Relaxed structures from a DFT study of the reaction BH3(g) → BH2* + H* (dissociative adsorption) at two bonded surface atoms (bare Si and bare Si) on otherwise H-covered Si(110)

They can include metastable forms and reference structures, such as a clean host or a free molecule. Learned potentials proposed many of the starting structures, and made any amorphous part.

A slab (BH25Si60), relaxed in r2SCAN+rVV10 with the first 24 atoms held:
86
Lattice="11.5311 0 0 0 10.8716 0 0 0 25" pbc="T T F"
H 0 0.499 6
H 3.844 0.499 6
H 7.687 0.499 6
H 1.922 3.578 6
H 5.766 3.578 6
H 9.609 3.578 6
H 0 5.934 6
H 3.844 5.934 6
H 7.687 5.934 6
H 1.922 9.014 6
H 5.766 9.014 6
H 9.609 9.014 6
Si 0 1.359 7.217
Si 3.844 1.359 7.217
Si 7.687 1.359 7.217
Si 1.922 2.718 7.217
Si 5.766 2.718 7.217
Si 9.609 2.718 7.217
Si 0 6.795 7.217
Si 3.844 6.795 7.217
Si 7.687 6.795 7.217
Si 1.922 8.154 7.217
Si 5.766 8.154 7.217
Si 9.609 8.154 7.217
Si 0.001 0.002 9.127
Si 7.681 0.004 9.123
Si 1.928 4.069 9.126
Si 5.763 4.069 9.145
Si 9.61 4.077 9.127
Si 0.005 5.425 9.122
Si 3.845 5.431 9.128
Si 7.685 5.43 9.13
Si 1.925 9.52 9.129
Si 5.76 9.518 9.128
Si 9.607 9.523 9.121
Si 3.845 0.013 9.15
Si 0.003 1.357 11.047
Si 7.685 1.362 11.038
Si 1.927 2.712 11.044
Si 9.61 2.716 11.043
Si 3.839 6.801 11.037
Si 7.689 6.804 11.037
Si 11.529 6.796 11.026
Si 9.616 8.149 11.022
Si 1.917 8.156 11.042
Si 5.761 8.152 11.039
Si 3.846 1.343 11.108
Si 5.76 2.724 11.091
Si 1.893 4.103 12.932
Si 11.512 5.456 12.95
Si 9.64 9.485 12.945
Si 7.72 10.821 12.91
Si 9.6 4.084 12.956
Si 5.757 4.161 12.989
Si 3.809 5.466 12.968
Si 7.701 5.471 12.97
Si 1.926 9.492 12.975
Si 5.785 9.485 12.972
Si 3.861 10.828 13.037
Si 0.012 10.867 12.964
Si 5.721 2.535 14.662
Si 7.703 1.304 14.797
Si 1.905 2.746 14.821
Si 3.759 1.333 14.929
Si 11.526 1.386 14.858
Si 9.584 2.703 14.852
Si 3.838 6.811 14.892
Si 7.702 6.811 14.895
Si 11.527 6.794 14.881
Si 1.911 8.142 14.896
Si 5.773 8.139 14.894
Si 9.62 8.153 14.881
H 7.668 0.451 16.018
H 1.899 3.615 16.036
H 0.015 0.528 16.082
H 9.544 3.554 16.08
H 3.85 5.907 16.083
H 7.711 5.909 16.088
H 11.514 5.9 16.079
H 1.898 9.031 16.098
H 5.766 9.033 16.092
H 9.631 9.052 16.076
H 5.604 3.011 16.204
B 4.776 1.909 16.614
H 5.581 1.212 17.15
H 4.034 2.6 17.25

A slab (BH25Si60), relaxed in r2SCAN+rVV10 with the first 24 atoms held:
86
Lattice="11.5311 0 0 0 10.8716 0 0 0 25" pbc="T T F"
H 0 0.499 6
H 3.844 0.499 6
H 7.687 0.499 6
H 1.922 3.578 6
H 5.766 3.578 6
H 9.609 3.578 6
H 0 5.934 6
H 3.844 5.934 6
H 7.687 5.934 6
H 1.922 9.014 6
H 5.766 9.014 6
H 9.609 9.014 6
Si 0 1.359 7.217
Si 3.844 1.359 7.217
Si 7.687 1.359 7.217
Si 1.922 2.718 7.217
Si 5.766 2.718 7.217
Si 9.609 2.718 7.217
Si 0 6.795 7.217
Si 3.844 6.795 7.217
Si 7.687 6.795 7.217
Si 1.922 8.154 7.217
Si 5.766 8.154 7.217
Si 9.609 8.154 7.217
Si 7.686 0.004 9.131
Si 1.925 4.084 9.122
Si 5.767 4.077 9.136
Si 9.609 4.079 9.129
Si -0.001 5.437 9.129
Si 3.849 5.438 9.132
Si 7.688 5.435 9.132
Si 1.919 9.512 9.129
Si 5.771 9.51 9.132
Si 9.602 9.509 9.133
Si 3.845 10.861 9.12
Si 11.527 10.87 9.13
Si 3.852 1.378 11.02
Si 7.686 1.365 11.049
Si 11.528 1.372 11.038
Si 1.921 2.726 11.039
Si 11.529 6.8 11.044
Si 5.774 8.147 11.049
Si 1.926 8.15 11.046
Si 5.771 2.733 11.074
Si 9.605 2.729 11.053
Si 3.851 6.792 11.056
Si 7.681 6.77 11.068
Si 9.601 8.149 11.055
Si 1.914 4.115 12.935
Si 3.863 10.826 12.926
Si 0.004 0.018 12.952
Si 7.697 0.022 12.972
Si 5.727 4.028 13.046
Si 9.602 4.076 12.984
Si 3.849 5.447 12.989
Si 7.665 5.417 13.011
Si 11.509 5.456 12.972
Si 1.907 9.517 12.958
Si 5.803 9.498 12.971
Si 9.614 9.529 12.959
Si 3.968 1.665 14.479
Si 0.02 1.37 14.869
Si 7.678 1.382 14.883
Si 1.936 2.732 14.853
Si 9.62 2.706 14.893
Si 0.003 6.828 14.88
Si 3.841 6.815 14.901
Si 7.708 6.818 14.901
Si 5.772 8.145 14.896
Si 1.929 8.165 14.873
Si 9.616 8.174 14.868
Si 5.827 2.822 15.163
H 0.056 0.499 16.081
H 7.731 0.484 16.076
H 2.026 3.6 16.059
H 9.634 3.584 16.1
H 0.003 5.952 16.09
H 3.808 5.952 16.113
H 7.773 5.977 16.126
H 9.618 9.049 16.079
H 1.924 9.064 16.068
H 5.76 9.057 16.082
B 5.568 3.726 16.957
H 6.212 4.743 16.98
H 4.375 3.875 17.087
H 6.028 2.832 17.641
